Relaxed structures: Immm Rb2PtS2(011) on Pmc21 AlInN2(010) [wurtzite (10-10)]

4 cells of Rb2PtS2(011) on 5 of AlInN2(010), with [11-1] along [10-1]; the film is strained by +0.6% and −1.2% in the plane and +0.4% along its normal. The learned potential PET-MAD placed the film on the substrate, for up to three pairs of terminations. DFT then relaxed up to 6 Å on each side of the interface, with the rest of the substrate held and the rest of the film rigid, and the same atoms of each slab alone.

The interface (40 Al, 40 In, 80 N, 16 Pt, 32 Rb and 32 S atoms), relaxed in r2SCAN+rVV10:
240
Lattice="3.288 5.3682 0 -13.1522 5.3682 0 0 0 57.6" pbc="T T F"
N -6.577 3.134 6.616
N -3.289 3.134 6.616
N 0 3.134 6.616
N -9.864 8.502 6.616
N -6.577 8.502 6.616
In -9.866 5.17 6.775
In -6.578 5.17 6.775
In -3.29 5.17 6.775
In -0.002 5.17 6.775
In -9.866 10.538 6.775
Al -4.932 2.661 7.399
Al -1.644 2.661 7.399
Al -11.508 8.029 7.399
Al -8.22 8.029 7.399
Al -4.932 8.029 7.399
N -1.646 0.783 7.639
N -11.51 6.151 7.639
N -8.222 6.151 7.639
N -4.934 6.151 7.639
N -1.646 6.151 7.639
N -8.221 3.475 9.164
N -4.933 3.475 9.164
N -1.645 3.475 9.164
N 1.643 3.475 9.164
N -8.221 8.843 9.164
Al -11.508 5.346 9.379
Al -8.22 5.346 9.379
Al -4.932 5.346 9.379
Al -1.644 5.346 9.379
Al 1.644 5.346 9.379
N -0.001 0.509 10.195
N -9.865 5.878 10.195
N -6.577 5.878 10.195
N -3.289 5.878 10.195
N -0.001 5.878 10.195
In -6.577 2.694 10.259
In -3.289 2.694 10.259
In -0.001 2.694 10.259
In -9.865 8.062 10.259
In -6.577 8.062 10.259
In -9.864 5.364 12.29
In -6.576 5.364 12.29
In -3.288 5.364 12.29
In 0 5.364 12.29
In -9.864 10.732 12.29
N -6.576 3.183 12.369
N -3.288 3.183 12.369
N 0 3.183 12.369
N -9.864 8.551 12.369
N -6.576 8.551 12.369
Al -4.932 2.673 13.233
Al -1.644 2.673 13.233
Al -11.508 8.041 13.233
Al -8.22 8.041 13.233
Al -4.932 8.041 13.233
N -1.644 0.796 13.385
N -11.508 6.164 13.385
N -8.22 6.164 13.385
N -4.932 6.165 13.385
N -1.644 6.165 13.385
N -8.22 3.481 14.929
N -4.932 3.481 14.929
N -1.644 3.481 14.929
N 1.644 3.48 14.929
N -8.22 8.849 14.929
Al -11.508 5.357 15.081
Al -8.22 5.357 15.081
Al -4.932 5.357 15.081
Al -1.644 5.357 15.081
Al 1.644 5.357 15.081
N 0 0.499 15.945
N -9.864 5.867 15.945
N -6.576 5.867 15.945
N -3.288 5.867 15.945
N 0 5.867 15.945
In -3.288 2.68 16.024
In 0 2.68 16.024
In -9.864 8.048 16.024
In -6.576 8.048 16.024
In -3.288 8.048 16.024
N -6.576 3.183 18.131
N -3.288 3.183 18.131
N 0 3.183 18.131
In -9.864 5.364 18.052
In -6.576 5.364 18.052
In -3.288 5.364 18.052
In 0 5.364 18.052
N -9.864 8.551 18.131
N -6.576 8.551 18.131
In -9.864 10.732 18.052
Al -4.932 2.673 18.995
Al -1.644 2.673 18.995
Al -11.508 8.041 18.995
Al -8.22 8.041 18.995
Al -4.932 8.041 18.995
N -1.644 0.796 19.147
N -11.508 6.164 19.147
N -8.22 6.164 19.147
N -4.932 6.165 19.147
N -1.644 6.165 19.147
N -8.22 3.481 20.691
N -4.932 3.481 20.691
N -1.644 3.481 20.691
N 1.644 3.48 20.691
N -8.22 8.849 20.691
Al -11.508 5.357 20.843
Al -8.22 5.357 20.843
Al -4.932 5.357 20.843
Al -1.644 5.357 20.843
Al 1.644 5.357 20.843
N 0 0.499 21.707
N -9.864 5.867 21.707
N -6.576 5.867 21.707
N -3.288 5.867 21.707
N 0 5.867 21.707
In -3.288 2.68 21.787
In 0 2.68 21.787
In -9.864 8.048 21.787
In -6.576 8.048 21.787
In -3.288 8.048 21.787
In 0.004 0.017 23.815
In -9.847 5.354 23.826
In -6.58 5.394 23.841
In -3.311 5.364 23.797
In -0.003 5.357 23.821
N -6.571 3.207 23.893
N -3.313 3.185 23.87
N 0.001 3.17 23.919
N -6.573 8.538 23.93
N -9.847 8.57 23.866
Al -4.943 2.658 24.738
Al -1.694 2.652 24.695
Al -11.449 8.019 24.708
Al -4.89 8.032 24.748
Al -8.259 8.037 24.756
N -1.647 0.788 24.898
N -11.497 6.149 24.895
N -8.224 6.161 24.947
N -4.92 6.158 24.921
N -1.667 6.15 24.864
N -1.765 3.443 26.446
N 1.749 3.458 26.42
N -4.871 3.443 26.465
N -8.196 3.457 26.504
N -8.266 8.84 26.514
Al -1.719 5.347 26.583
Al 1.657 5.324 26.644
Al -8.25 5.345 26.711
Al -4.864 5.333 26.665
Al -11.499 5.378 26.657
In 0.007 2.572 27.103
In -6.592 7.771 27.176
N -0.002 0.528 27.445
In -3.317 2.349 27.422
N -0.045 5.657 27.363
N -6.538 5.748 27.452
N -9.889 5.861 27.494
N -3.273 5.905 27.51
In -6.504 2.673 27.568
In -9.881 7.958 27.657
Rb -1.738 4.604 29.722
Rb -10.231 4.395 29.931
S -5.715 3.467 30.129
Rb -4.78 6.418 30.061
Rb 0.346 1.301 30.209
S -10.304 8.965 30.253
S -2.781 1.456 30.533
S -7.859 6.537 30.525
Pt -7.337 4.467 31.602
Pt 1.042 4.656 31.564
Pt -1.544 7.235 31.627
Pt -9.714 7.234 31.743
S -3.478 7.88 32.845
S 1.54 2.749 32.902
S -0.723 5.434 32.929
S -9.05 5.335 33.01
Rb -4.22 4.719 33.433
Rb -1.654 2.241 33.513
Rb -6.65 7.517 33.491
Rb -9.092 10.201 33.48
Rb -7.692 4.145 35.709
Rb 0.528 4.145 35.709
Rb -10.158 6.829 35.709
Rb -1.938 6.829 35.709
S -0.283 0.979 36.287
S -2.749 3.663 36.287
S -5.215 6.347 36.287
S -7.681 9.031 36.287
Pt -2.183 1.714 37.517
Pt -4.649 4.398 37.517
Pt -7.115 7.082 37.517
Pt -9.581 9.766 37.517
S -4.086 2.447 38.744
S -6.552 5.131 38.744
S 1.668 5.131 38.744
S -9.018 7.816 38.744
Rb 0.853 1.966 39.325
Rb -9.833 4.651 39.325
Rb -1.613 4.651 39.325
Rb -4.079 7.335 39.325
Rb -2.681 1.288 41.569
Rb -5.147 3.972 41.569
Rb -7.613 6.656 41.569
Rb -10.079 9.34 41.569
S -8.424 3.489 42.146
S -0.204 3.489 42.146
S -10.89 6.173 42.146
S -2.67 6.173 42.146
Pt 0.362 1.541 43.376
Pt -10.324 4.225 43.376
Pt -2.104 4.225 43.376
Pt -4.57 6.909 43.376
S -1.541 2.274 44.603
S -4.007 4.958 44.603
S -6.473 7.642 44.603
S -8.939 10.326 44.603
Rb -7.288 4.477 45.184
Rb 0.932 4.477 45.184
Rb -9.754 7.161 45.184
Rb -1.534 7.161 45.184
Rb -0.121 1.102 47.384
Rb -2.587 3.786 47.384
Rb -5.053 6.47 47.384
Rb -7.519 9.155 47.384
S -5.859 3.301 48.004
S -8.325 5.985 48.004
S -0.105 5.985 48.004
S -10.791 8.669 48.004
Pt -7.78 4.013 49.214
Pt 0.44 4.013 49.214
Pt -10.246 6.697 49.214
Pt -2.026 6.697 49.214
S 1.017 2.07 50.447
S -9.669 4.754 50.447
S -1.448 4.754 50.447
S -3.915 7.438 50.447
Rb -2.209 1.6 50.962
Rb -4.675 4.284 50.962
Rb -7.141 6.968 50.962
Rb -9.607 9.652 50.962

The strained slab of Immm Rb2PtS2(011) alone (16 Pt, 32 Rb and 32 S atoms), relaxed in r2SCAN+rVV10:
80
Lattice="3.288 5.3682 0 -13.1522 5.3682 0 0 0 34.56" pbc="T T F"
Rb 0.397 1.625 6.803
Rb -10.289 4.309 6.802
Rb -2.067 4.31 6.802
Rb -4.534 6.995 6.802
S -5.304 3.841 7.26
S -7.772 6.524 7.26
S 0.449 6.525 7.261
S -10.238 9.208 7.259
Pt -7.198 4.579 8.501
Pt 1.022 4.579 8.501
Pt -9.665 7.263 8.501
Pt -1.444 7.264 8.501
S 1.577 2.615 9.728
S -9.109 5.3 9.728
S -0.888 5.3 9.728
S -3.354 7.984 9.729
Rb -1.707 2.12 10.338
Rb -4.172 4.804 10.338
Rb -6.639 7.486 10.338
Rb -9.104 10.171 10.338
Rb -7.688 4.119 12.545
Rb 0.532 4.119 12.545
Rb -10.154 6.803 12.545
Rb -1.934 6.803 12.545
S -0.279 0.953 13.123
S -2.745 3.637 13.123
S -5.211 6.321 13.123
S -7.677 9.005 13.123
Pt -2.179 1.688 14.353
Pt -4.645 4.372 14.353
Pt -7.111 7.056 14.353
Pt -9.577 9.74 14.353
S -4.082 2.421 15.58
S -6.548 5.105 15.58
S 1.672 5.105 15.58
S -9.014 7.79 15.58
Rb 0.857 1.94 16.16
Rb -9.829 4.625 16.16
Rb -1.609 4.625 16.16
Rb -4.075 7.309 16.16
Rb -2.676 1.262 18.405
Rb -5.143 3.946 18.405
Rb -7.609 6.63 18.405
Rb -10.075 9.314 18.405
S -8.419 3.463 18.982
S -0.199 3.463 18.982
S -10.886 6.147 18.982
S -2.665 6.147 18.982
Pt 0.367 1.515 20.212
Pt -2.1 4.199 20.212
Pt -4.566 6.883 20.212
Pt -7.032 9.567 20.212
S -1.536 2.248 21.439
S -4.003 4.932 21.439
S -6.468 7.616 21.439
S -8.934 10.3 21.439
Rb -7.284 4.451 22.02
Rb 0.936 4.451 22.02
Rb -9.75 7.135 22.02
Rb -1.53 7.135 22.02
Rb -0.117 1.076 24.22
Rb -2.583 3.76 24.22
Rb -5.048 6.444 24.22
Rb -7.515 9.129 24.22
S -5.855 3.275 24.84
S -8.321 5.959 24.84
S -0.101 5.959 24.84
S -10.787 8.643 24.84
Pt -7.776 3.986 26.05
Pt 0.444 3.986 26.05
Pt -10.242 6.671 26.05
Pt -2.022 6.671 26.05
S 1.022 2.044 27.283
S -9.665 4.728 27.283
S -1.444 4.728 27.283
S -3.91 7.412 27.283
Rb -2.205 1.574 27.798
Rb -4.671 4.258 27.798
Rb -7.137 6.942 27.798
Rb -9.603 9.626 27.798
